Relaxed structures: Fm-3m Cu(100) on Fm-3m ScSe(100)

9 cells of Cu(100) on 4 of ScSe(100), with [01-1] along [011]; the film is strained by +1.9% and +1.9% in the plane and −2.8% along its normal. The learned potential PET-MAD placed the film on the substrate, for up to three pairs of terminations. DFT then relaxed up to 6 Å on each side of the interface, with the rest of the substrate held and the rest of the film rigid, and the same atoms of each slab alone.

The interface (Cu63Sc20Se20), relaxed in r2SCAN+rVV10:
103
Lattice="7.7129 0 0 0 7.7129 0 0 0 38.4" pbc="T T F"
Se 1.926 1.918 7.346
Se 5.783 1.918 7.346
Se 1.926 5.774 7.346
Se 5.783 5.774 7.346
Sc 3.855 3.846 7.703
Sc 7.711 3.846 7.703
Sc 3.855 7.703 7.703
Sc 7.711 7.703 7.703
Sc 1.928 1.918 10.129
Sc 5.784 1.918 10.129
Sc 1.928 5.774 10.129
Sc 5.784 5.774 10.129
Se 3.854 3.847 10.27
Se 7.71 3.847 10.27
Se 3.854 7.703 10.27
Se 7.71 7.703 10.27
Sc 0 0 12.919
Sc 3.856 0 12.919
Se 1.928 1.928 12.919
Se 5.785 1.928 12.919
Sc 0 3.856 12.919
Sc 3.856 3.856 12.919
Se 1.928 5.785 12.919
Se 5.785 5.785 12.919
Sc 1.914 1.931 15.578
Sc 5.798 1.93 15.573
Sc 1.918 5.796 15.591
Sc 5.793 5.796 15.593
Se -0.001 0.005 15.671
Se 3.855 0.005 15.683
Se -0.001 3.865 15.676
Se 3.855 3.865 15.692
Se 1.949 1.935 18.249
Se 5.76 1.937 18.239
Se 1.904 5.794 18.265
Se 5.806 5.792 18.272
Sc 7.707 0.061 18.489
Sc 7.709 3.806 18.524
Sc 3.86 0.007 18.573
Sc 3.857 3.866 18.612
Cu 1.234 1.779 20.734
Cu 6.383 1.778 20.726
Cu 6.368 6.912 20.84
Cu 3.808 1.779 20.923
Cu 1.246 4.352 20.924
Cu 6.371 4.351 20.91
Cu 1.249 6.911 20.855
Cu 3.807 6.911 21.037
Cu 3.807 4.354 21.088
Cu 7.662 0.514 22.51
Cu 7.663 3.019 22.543
Cu 2.478 0.511 22.6
Cu 5.141 0.511 22.594
Cu 2.483 3.03 22.627
Cu 5.136 3.03 22.622
Cu 7.662 5.651 22.592
Cu 2.489 5.646 22.681
Cu 5.13 5.646 22.675
Cu 1.218 1.77 24.336
Cu 3.809 1.769 24.323
Cu 6.397 1.77 24.337
Cu 1.212 4.335 24.331
Cu 3.81 4.331 24.324
Cu 6.402 4.336 24.33
Cu 1.214 6.938 24.335
Cu 3.81 6.945 24.326
Cu 6.401 6.938 24.335
Cu 2.523 0.492 26.076
Cu 5.093 0.492 26.076
Cu 7.664 0.492 26.076
Cu 2.523 3.062 26.076
Cu 5.093 3.062 26.076
Cu 7.664 3.062 26.076
Cu 2.523 5.633 26.076
Cu 5.093 5.633 26.076
Cu 7.664 5.633 26.076
Cu 1.237 1.777 27.779
Cu 3.808 1.777 27.779
Cu 6.379 1.777 27.779
Cu 1.237 4.348 27.779
Cu 3.808 4.348 27.779
Cu 6.379 4.348 27.779
Cu 1.237 6.919 27.779
Cu 3.808 6.919 27.779
Cu 6.379 6.919 27.779
Cu 2.522 0.49 29.514
Cu 5.093 0.49 29.514
Cu 7.664 0.49 29.514
Cu 2.522 3.061 29.514
Cu 5.093 3.061 29.514
Cu 7.664 3.061 29.514
Cu 2.522 5.632 29.514
Cu 5.093 5.632 29.514
Cu 7.664 5.632 29.514
Cu 1.237 1.776 31.185
Cu 3.808 1.776 31.185
Cu 6.379 1.776 31.185
Cu 1.237 4.347 31.185
Cu 3.808 4.347 31.185
Cu 6.379 4.347 31.185
Cu 1.237 6.918 31.185
Cu 3.808 6.918 31.185
Cu 6.379 6.918 31.185

The strained slab of Fm-3m Cu(100) alone (Cu63), relaxed in r2SCAN+rVV10:
63
Lattice="7.7129 0 0 0 7.7129 0 0 0 24" pbc="T T F"
Cu 1.236 1.784 6.818
Cu 3.807 1.785 6.818
Cu 6.377 1.784 6.818
Cu 1.236 4.355 6.818
Cu 3.806 4.356 6.818
Cu 6.377 4.356 6.818
Cu 1.236 6.926 6.818
Cu 3.807 6.927 6.818
Cu 6.378 6.927 6.818
Cu 2.521 0.499 8.503
Cu 5.092 0.499 8.503
Cu 7.663 0.499 8.503
Cu 2.521 3.07 8.502
Cu 5.092 3.07 8.502
Cu 7.663 3.07 8.502
Cu 2.521 5.641 8.503
Cu 5.092 5.641 8.503
Cu 7.663 5.641 8.503
Cu 1.236 1.785 10.246
Cu 3.807 1.785 10.246
Cu 6.377 1.784 10.246
Cu 1.236 4.356 10.246
Cu 3.807 4.356 10.246
Cu 6.377 4.356 10.246
Cu 1.236 6.927 10.246
Cu 3.807 6.927 10.246
Cu 6.377 6.926 10.246
Cu 2.521 0.499 12.002
Cu 5.092 0.499 12.002
Cu 7.663 0.499 12.002
Cu 2.521 3.07 12.002
Cu 5.092 3.07 12.002
Cu 7.663 3.07 12.002
Cu 2.521 5.641 12.002
Cu 5.092 5.641 12.002
Cu 7.663 5.641 12.002
Cu 1.236 1.785 13.705
Cu 3.807 1.785 13.705
Cu 6.378 1.785 13.705
Cu 1.236 4.356 13.705
Cu 3.807 4.356 13.705
Cu 6.378 4.356 13.705
Cu 1.236 6.927 13.705
Cu 3.807 6.927 13.705
Cu 6.378 6.927 13.705
Cu 2.52 0.498 15.44
Cu 5.091 0.498 15.44
Cu 7.662 0.498 15.44
Cu 2.52 3.068 15.44
Cu 5.091 3.068 15.44
Cu 7.662 3.068 15.44
Cu 2.52 5.639 15.44
Cu 5.091 5.639 15.44
Cu 7.662 5.639 15.44
Cu 1.235 1.783 17.11
Cu 3.806 1.783 17.11
Cu 6.377 1.783 17.11
Cu 1.235 4.354 17.11
Cu 3.806 4.354 17.11
Cu 6.377 4.354 17.11
Cu 1.235 6.925 17.11
Cu 3.806 6.925 17.11
Cu 6.377 6.925 17.11
